Relaxed structures: amorphous Si55Y36Ca9 oxide

A learned potential made each cell by melting and quenching, and DFT then relaxed it at 0 K.

A cell of the glass, with its volume free (Ca3O64Si20Y14), relaxed in r2SCAN+rVV10:
101
Lattice="11.0413 0 0 0 11.0413 0 0 0 11.0413" pbc="T T T"
Y 8.037 4.972 0.136
Si 0.07 6.999 0.058
O 10.604 8.516 0.083
Y 2.282 0.476 0.175
Y 5.64 7.925 0.185
Si 9.09 9.093 0.163
O 9.943 5.965 0.375
O 8.017 8.205 0.932
O 9.36 10.568 0.907
O 3.387 2.41 1.087
O 6.982 3.236 1.195
O 1.199 6.664 1.166
O 6.506 6.162 1.498
O 3.92 6.659 1.639
Y 0.071 4.324 1.725
O 8.686 1.555 2.063
O 9.05 4.12 2.128
O 5.58 9.066 2.069
O 2.008 10.59 2.051
O 4.797 4.199 2.318
O 2.229 4.536 2.333
Si 5.142 5.787 2.29
Si 3.348 3.359 2.4
Si 9.092 0.051 2.486
Si 7.956 2.996 2.469
Y 7.366 7.838 3.003
O 5.689 0.57 3.133
Y 2.037 6.938 3.158
O 8.156 10.052 3.191
Si 5.385 10.059 3.344
O 0.453 2.624 3.413
Si 2.272 10.194 3.56
O 10.224 0.245 3.717
O 0.037 5.786 3.698
O 3.351 2.668 3.838
O 8.22 5.885 3.774
O 5.411 6.413 3.795
O 9.5 8.012 3.945
O 3.838 9.934 3.937
O 7.368 2.974 3.95
O 1.589 8.826 4.129
Si 9.665 6.428 4.231
Si 0.318 1.314 4.312
O 6.246 9.224 4.533
O 1.615 0.316 4.571
Y 5.365 2.14 4.565
O 3.042 5.917 4.807
Ca 1.79 4.023 4.916
Si 4.625 5.939 5.215
Y 8.914 9.654 5.319
O 5.21 4.453 5.513
Ca 7.557 4.627 5.532
O 10.972 1.757 5.874
O 9.49 6.183 5.876
O 4.798 0.693 6.021
O 7.65 0.116 6.146
O 4.937 7.011 6.402
O 10.513 8.612 6.537
Ca 1.559 9.667 6.485
Y 5.634 9.67 6.565
O 2.241 2.801 6.725
O 7.281 2.509 7.049
Si 10.222 7.09 7.021
Si 0.925 1.973 7.207
O 0.549 6.202 7.186
O 7.542 8.645 7.253
Si 7.618 0.948 7.505
O 1.548 0.568 7.709
Y 3.758 1.377 7.688
O 6.953 4.98 7.704
O 3.808 9.832 7.824
O 2.121 8.069 8.012
Si 6.687 3.495 8.23
O 6.213 0.386 8.261
Si 1.655 6.534 8.3
O 0.203 2.859 8.384
O 5.099 3.177 8.446
Y 5.056 5.9 8.384
O 9.342 7.074 8.386
O 8.819 0.911 8.532
O 2.822 5.472 8.485
Si 8.012 8.025 8.677
Si 3.221 8.882 9.034
O 6.922 7.1 9.481
O 7.366 3.299 9.69
O 3.985 7.557 9.676
O 8.542 9.248 9.676
Si 5.682 0.119 9.827
O 0.934 6.639 9.763
O 4.241 0.95 9.923
Si 0.244 2.948 10.021
O 5.52 9.615 9.983
O 2.468 9.677 10.177
O 4.893 5.014 10.507
O 0.398 1.441 10.627
Y 8.749 1.475 10.587
O 9.842 3.413 10.648
O 1.306 3.956 10.721
O 6.644 0.9 10.832
Y 5.281 2.865 10.91
Y 2.831 5.587 10.888

A cell of the glass, with its volume free (Ca4O62Si20Y12), relaxed in r2SCAN+rVV10:
98
Lattice="10.9221 0 0 0 10.9221 0 0 0 10.9221" pbc="T T T"
O 5.342 4.752 0.027
Si 0.27 1.819 0.151
Y 9.395 5.131 0.196
O 10.194 7.328 0.247
O 7.536 6.406 0.275
O 2.093 6.868 0.403
O 7.139 9.137 0.539
O 7.442 0.991 0.59
O 8.085 3.417 0.656
Y 2.268 9.575 0.713
O 1.558 2.596 0.835
Si 6.184 5.764 0.941
Si 3.122 2.052 1.03
O 5.027 6.971 1.098
O 9.977 1.657 1.22
Si 8.4 2.035 1.446
O 3.225 0.537 1.564
Ca 2.978 5.044 1.813
O 0.643 10.308 1.846
Ca 8.737 8.18 1.866
O 3.832 2.921 2.169
O 3.335 8.741 2.301
O 6.586 5.256 2.415
Si 4.444 7.649 2.538
O 9.289 5.45 2.624
O 7.866 1.991 2.934
O 10.886 7.995 2.871
Si 10.908 9.613 3.098
O 5.705 8.345 3.292
O 9.343 9.97 3.346
O 1.405 4.908 3.358
Si 7.862 5.46 3.409
O 3.975 6.343 3.379
Y 3.648 1.171 3.818
O 7.861 7.075 3.881
Y 10.917 6.417 4.221
O 0.782 10 4.509
O 2.584 2.721 4.554
Si 1.554 3.913 4.628
Si 6.623 7.946 4.566
O 7.557 4.531 4.678
Y 7.497 2.386 4.948
O 0.038 3.381 4.918
O 2.068 7.702 5.026
O 3.364 10.2 5.145
O 7.096 9.323 5.217
Si 2.024 9.289 5.299
O 9.353 1.472 5.466
O 5.24 1.829 5.533
Y 9.13 10.142 5.534
Y 3.727 6.26 5.578
O 5.891 6.998 5.656
O 10.028 8.161 5.685
O 1.863 4.921 5.899
Si 10.671 2.199 5.991
O 9.46 5.682 6.069
O 0.964 1.239 6.261
O 4.746 4.473 6.289
Ca 5.414 10.378 6.488
Si 5.291 3.031 6.699
Si 9.776 7.061 6.817
Y 7.18 5.479 6.931
O 7.489 0.279 6.967
O 6.885 3.263 6.989
O 1.596 9.257 6.974
O 10.328 3.063 7.43
O 0.367 6.84 7.457
O 2.896 6.988 7.795
O 8.588 7.355 7.846
O 9.958 10.764 7.751
Si 1.559 7.885 7.87
Y 1.214 4.604 8.015
Y 1.366 0.346 8.146
Si 8.494 0.31 8.218
O 4.732 2.585 8.183
O 2.027 2.494 8.431
O 5.688 9.135 8.356
O 3.584 10.785 8.359
O 6.012 6.343 8.653
Si 9.412 3.09 8.802
O 8.428 1.812 8.913
O 8.622 4.467 8.995
Si 3.408 2.971 9.076
O 3.161 4.576 9.166
Si 4.601 9.928 9.264
Y 7.283 7.921 9.419
O 1.111 8.271 9.412
O 7.994 10.283 9.459
Y 4.127 6.534 9.694
O 0.402 5.554 9.818
O 10.536 2.974 10.016
Ca 6.366 2.847 10.127
O 5.529 0.037 10.207
O 3.857 8.824 10.173
O 0.834 0.539 10.285
O 3.848 2.307 10.497
Si 0.707 7.006 10.498
Si 7.01 10.561 10.774

A cell of the glass, with its volume free (Ca3O64Si20Y14), relaxed in r2SCAN+rVV10:
101
Lattice="11.0518 0 0 0 11.0518 0 0 0 11.0518" pbc="T T T"
O 5.911 9.415 0.059
Ca 9.999 10.645 0.121
O 9.385 3.833 0.343
O 3.387 4.974 0.263
O 1.251 0.012 0.512
O 3.41 9.197 0.465
O 1.77 2.774 0.614
O 4.413 0.558 0.674
Y 7.659 5.411 0.777
O 10.79 8.606 0.793
Si 9.344 7.941 0.858
O 7.111 2.076 0.969
Si 4.542 4.136 1.014
O 8.31 9.232 1.087
Si 6.724 9.26 1.48
O 0.72 5.191 1.631
O 5.626 5.171 1.642
O 2.44 7.274 1.69
Y 1.706 9.343 1.949
Y 8.976 2.535 2.127
O 9.18 6.926 2.147
O 6.337 7.845 2.239
Y 5.438 1.389 2.337
O 9.702 0.337 2.376
O 4.144 3.284 2.364
Si 1.526 6.257 2.528
O 6.552 10.49 2.486
O 8.261 4.477 2.783
Ca 1.793 3.291 2.865
O 10.827 2.44 3.334
O 1.264 0.213 3.424
O 0.466 7.21 3.394
Si 10.84 0.826 3.454
O 2.414 5.436 3.585
Si 9.914 7.331 3.605
O 7.418 1.838 3.672
Si 6.164 7.536 3.901
O 9.508 8.814 3.952
Y 4.396 4.879 4.18
Si 8.162 5.12 4.243
O 4.641 7.141 4.236
O 2.486 9.058 4.183
Y 8.056 10.4 4.194
O 6.794 6.013 4.254
O 4.498 0.887 4.375
O 9.395 6.122 4.628
O 6.787 8.734 4.721
O 3.093 3.055 4.83
O 10.007 0.476 4.863
Si 7.213 2.48 5.153
O 5.66 3.088 5.245
Y 2.73 10.861 5.223
O 8.109 3.876 5.335
Si 4.276 2.155 5.408
Y 3.068 7.639 5.639
O 7.407 1.234 6.136
O 3.36 5.449 6.146
Si 10.526 0.265 6.399
O 1.052 0.59 6.418
O 0.708 4.421 6.471
O 10.029 9.818 6.713
O 3.771 9.445 6.784
O 3.905 1.581 6.862
Si 2.062 5.115 7.058
O 1.63 6.756 7.352
O 9.869 1.271 7.462
Ca 9.592 5.433 7.498
Y 0.777 2.532 7.64
O 9.07 7.649 7.727
O 6.33 9.782 7.881
O 7.321 5.76 8.02
Si 9.885 8.96 8.1
Si 4.732 9.451 8.117
Y 7.703 0.486 8.166
O 2.306 4.171 8.4
O 5.11 4.191 8.37
O 0.349 8.682 8.662
Si 0.988 7.188 8.844
O 4.787 7.994 8.832
Y 4.028 2.411 8.928
O 10.335 3.565 8.908
Y 7.179 7.823 8.947
Si 6.293 5.01 9.008
O 8.982 9.842 9.149
O 10.964 6.063 9.214
O 6.07 1.51 9.289
O 4.193 10.516 9.283
O 1.903 1.593 9.357
O 8.363 1.835 9.892
O 2.138 6.948 9.924
O 7.213 3.99 9.99
Si 9.638 2.831 10.139
O 6.032 6.17 10.183
Si 6.721 2.446 10.466
Y 1.256 4.819 10.612
O 10.686 1.691 10.701
O 8.581 7.135 10.734
Si 1.304 1.46 10.876
Y 4.008 7.115 10.94
Si 4.42 10.268 10.89
O 5.113 3.064 10.958

A cell of the glass, with its volume free (Ca3O61Si20Y12), relaxed in r2SCAN+rVV10:
96
Lattice="11.0581 0 0 0 11.0581 0 0 0 11.0581" pbc="T T T"
O 3.098 6.189 0.214
O 7.212 2.379 0.254
O 9.069 9.99 0.392
Si 8.567 3.235 0.596
Y 7.16 0.051 0.705
O 4.923 0.437 0.718
Y 4.837 3.028 0.732
O 0.498 8.651 0.68
Ca 0.571 1.958 0.829
O 8.06 4.819 0.87
O 2.497 3.717 0.969
O 2.231 0.778 1.519
Si 7.701 7.821 1.496
Ca 3.464 8.225 1.547
Si 3.733 0.539 1.901
O 9.254 7.654 1.879
O 6.968 9.158 2.002
O 9.245 2.861 2.066
O 10.259 0.541 2.251
O 6.825 6.647 2.289
Si 7.371 5.083 2.367
Y 10.518 9.43 2.524
O 6.259 3.946 2.614
O 7.513 1.042 2.698
O 4.399 1.844 2.675
O 1.639 8.464 2.814
O 3.885 10.233 2.822
Si 9.095 1.452 2.88
O 8.508 5.194 3.538
Y 5.974 2.153 4.074
O 4.934 8.347 4.19
O 8.635 10.019 4.208
Y 7.089 8.478 4.284
Si 1.447 8.34 4.386
Si 4.049 9.672 4.353
O 9.286 1.535 4.504
O 0.055 9.086 4.734
O 1.258 6.744 4.767
Si 8.531 5.823 5.039
O 2.679 9.201 5.093
Si 8.679 0.2 5.249
O 8.85 7.384 5.235
O 4.796 10.906 5.156
O 5.054 3.647 5.467
O 6.915 5.748 5.505
O 7.118 0.644 5.623
O 7.565 3.253 5.849
O 9.491 4.929 5.969
O 3.387 6.221 6.126
Si 6.33 4.333 6.155
Si 1.778 6.317 6.251
O 6.497 9.246 6.297
Si 5.954 10.769 6.383
O 9.499 10.835 6.557
Si 8.988 3.526 6.679
Y 10.133 8.755 6.717
O 10.304 2.658 6.922
O 1.269 7.697 7.037
O 1.277 5.064 7.115
Ca 4.918 7.612 7.066
Y 3.612 4.443 7.37
O 0.92 10.103 7.488
O 5.469 0.312 7.748
O 2.759 2.426 7.65
O 5.924 4.662 7.667
Y 10.946 0.908 7.992
Si 1.904 8.908 7.962
O 3.475 9.237 8.021
O 8.519 3.851 8.178
O 6.614 7.353 8.646
O 3.988 6.289 8.719
Y 10.759 4.32 8.881
O 9.753 8.9 9.111
Si 2.504 2.565 9.217
O 9.46 6.015 9.172
O 9.241 0.52 9.283
Y 7.386 5.292 9.298
O 1.387 8.359 9.422
O 2.547 4.225 9.527
Y 4.366 10.826 9.52
O 0.959 2.223 9.559
Si 6.444 8.191 9.99
Si 9.758 10.264 10.015
O 3.722 1.908 10.053
O 6.332 9.783 10.055
Si 4.401 6.211 10.245
O 0.361 10.692 10.244
O 9.767 3.246 10.623
O 5.377 4.948 10.615
Y 10.187 7.224 10.727
Si 1.366 9.441 10.654
O 0.594 5.424 10.785
O 5.085 7.63 10.782
O 7.659 7.542 10.935
Si 2.092 4.891 11.023
O 2.907 9.747 10.951

A cell of the glass, with its volume free (Ca3O64Si20Y14), relaxed in r2SCAN+rVV10:
101
Lattice="11.0786 0 0 0 11.0786 0 0 0 11.0786" pbc="T T T"
O 6.674 2.441 0.217
Si 10.554 1.395 0.28
Y 8.448 6.388 0.284
O 2.546 2.754 0.525
O 7.096 8.075 0.487
Si 3.708 3.904 0.659
Si 8.057 2.818 0.927
Ca 0.76 4.515 0.975
Si 1.399 7.861 1.127
O 0.595 9.323 1.134
O 2.923 5.219 1.233
O 4.528 0.5 1.32
O 8.222 4.36 1.353
O 0.013 1.401 1.815
O 4.738 3.553 1.845
Ca 2.338 0.82 1.948
O 0.492 6.699 1.932
O 2.744 8.1 1.943
O 8.113 1.746 2.165
O 6.094 6.003 2.438
Y 5.831 1.764 2.468
O 9.015 6.834 2.453
Si 10.466 7.014 3.092
O 1.214 4.114 3.26
Y 7.865 5.084 3.401
O 9.743 3.533 3.549
Y 3.394 4.287 3.478
Y 9.642 1.324 3.624
O 3.675 1.912 3.552
Si 5.574 6.914 3.627
O 5.237 8.519 3.555
O 10.938 8.49 3.622
O 8.682 10.298 3.619
O 6.732 3.176 4.05
Y 3.075 8.465 4.059
Si 11.004 4.284 4.213
O 4.135 6.331 4.228
O 2.93 10.604 4.195
O 5.579 0.214 4.281
O 10.551 5.892 4.288
Si 9.855 9.458 4.411
Si 4.019 0.663 4.557
O 6.792 6.903 4.74
Y 6.87 9.426 4.774
O 10.704 10.672 5.096
O 9.017 8.396 5.263
O 4.256 3.906 5.429
Si 7.327 3.17 5.544
O 8.479 1.977 5.733
O 0.126 3.696 5.71
O 8.036 4.607 5.712
O 3.937 1.27 6.08
O 1.969 5.448 6.094
O 3.468 8.104 6.271
Si 4.548 2.72 6.465
Y 8.241 6.689 6.482
O 6.189 2.684 6.628
Y 4.084 5.847 6.559
Si 0.792 4.694 6.861
O 7.038 8.739 6.899
O 7.86 0.07 7.318
Si 8.65 1.489 7.34
Y 0.084 10.477 7.264
O 1.062 8.348 7.44
O 10.578 5.557 7.463
O 6.15 5.776 7.51
O 10.206 1.322 7.684
Si 2.643 8.059 7.673
O 4.081 3.225 7.906
O 9.523 9.169 7.935
Si 7.955 9.609 7.922
O 1.159 3.74 8.154
O 1.906 0.37 8.276
O 8.14 2.658 8.358
O 3.018 6.629 8.353
O 8.255 6.817 8.738
O 3.114 9.155 8.819
Si 6.713 6.281 8.93
Y 10.838 7.176 9.042
Y 10.163 3.533 9.058
Y 2.55 2.351 9.302
Y 6.002 3.115 9.313
O 7.339 9.67 9.406
Si 2.13 10.298 9.378
O 5.722 7.498 9.477
O 0.593 9.756 9.652
O 4.653 1.25 9.757
O 6.874 5.117 10.034
O 0.462 2.018 10.241
O 4.213 4.221 10.246
O 10.321 5.299 10.365
Si 6.38 8.777 10.353
Ca 3.706 6.66 10.526
O 1.511 7.302 10.697
O 9.82 8.225 10.73
O 5.111 9.724 10.68
O 2.75 10.911 10.749
Si 4.432 0.094 10.862
Si 10.65 9.563 10.963
O 9.352 2.491 11.062
O 9.92 10.995 11.073

A cell of the glass, with its volume free (Ca4O62Si20Y12), relaxed in r2SCAN+rVV10:
98
Lattice="10.9265 0 0 0 10.9265 0 0 0 10.9265" pbc="T T T"
O 4.604 3.885 0.119
Si 1.352 3.918 0.242
O 8.586 6.837 0.295
O 0.658 8.764 0.3
O 5.23 9.524 0.277
Ca 7.303 10.611 0.447
Y 2.655 0.855 0.53
Si 5.229 2.671 0.928
O 6.212 6.041 0.987
O 10.882 4.385 1.067
Y 4.006 5.887 1.096
O 2.048 2.884 1.247
O 9.817 1.676 1.429
Si 8.12 2.503 1.5
O 3.05 9.832 1.606
O 6.555 3.262 1.727
Si 8.79 7.684 1.739
O 7.85 8.983 1.767
Si 4.56 9.305 1.791
O 4.316 1.904 2.044
O 7.559 1.116 2.127
O 2.038 6.794 2.207
O 1.096 0.467 2.415
O 8.78 3.802 2.424
O 4.765 7.828 2.364
O 10.241 7.922 2.371
Si 10.382 4.027 2.574
Y 1.196 9.051 2.625
Si 10.654 1.223 2.745
O 5.517 10.218 2.704
O 8.098 6.791 2.94
O 4.512 4.995 3.115
Y 6.8 5.049 3.122
O 0.115 2.745 3.354
O 10.785 5.363 3.407
Si 1.31 6.202 3.498
Y 5.863 1.257 3.631
Ca 2.549 2.529 3.587
Y 6.665 8.605 3.704
O 9.813 0.355 3.834
O 2.199 4.989 4.171
O 0.927 7.453 4.449
O 6.732 3.142 4.473
Si 3.765 5.359 4.495
O 3.914 0.8 4.568
O 6.253 6.576 4.717
Y 9.552 6.827 4.723
O 8.868 8.915 4.812
O 7.233 10.823 4.794
O 1.781 10.011 4.902
Si 8.829 10.528 4.873
O 8.391 5.004 5.111
O 3.773 6.858 5.148
Si 2.713 0.29 5.512
O 4.263 4.279 5.603
Si 7.675 3.686 5.662
O 1.941 1.685 5.852
Si 5.26 7.146 5.863
O 5.677 8.68 5.988
O 8.808 2.606 6.085
O 9.207 0.022 6.425
Y 1.26 8.595 6.591
O 10.583 6.903 6.656
O 6.625 3.913 6.945
Si 5.062 4.542 7.014
O 3.171 10.506 6.96
O 0.96 4.466 7.053
Ca 6.804 10.255 7.098
Si 9.25 1.501 7.17
O 5.249 6.165 7.176
Si 0.607 5.93 7.573
O 1.979 6.879 7.72
O 5.43 0.911 7.801
O 10.686 1.712 7.85
Y 1.818 2.692 7.811
Si 4.113 0.085 8.238
O 4.361 3.696 8.161
O 8.163 1.488 8.388
O 0.651 9.129 8.692
O 4.746 9.523 8.716
Y 6.297 2.826 9.11
O 0.002 5.969 9.087
O 3.18 0.927 9.241
O 7.297 5.145 9.615
O 6.435 7.714 9.781
O 0.733 3.164 9.868
Y 1.608 7.244 9.932
Y 9.991 1.529 10.006
Si 5.009 8.492 9.952
Si 0.1 9.794 10.091
O 9.451 10.262 10.128
Ca 9.437 4.865 10.177
O 3.81 7.495 10.327
O 0.836 0.299 10.414
Si 7.048 6.394 10.595
O 5.745 1.531 10.793
O 8.298 2.795 10.805
O 2.158 5.261 10.837
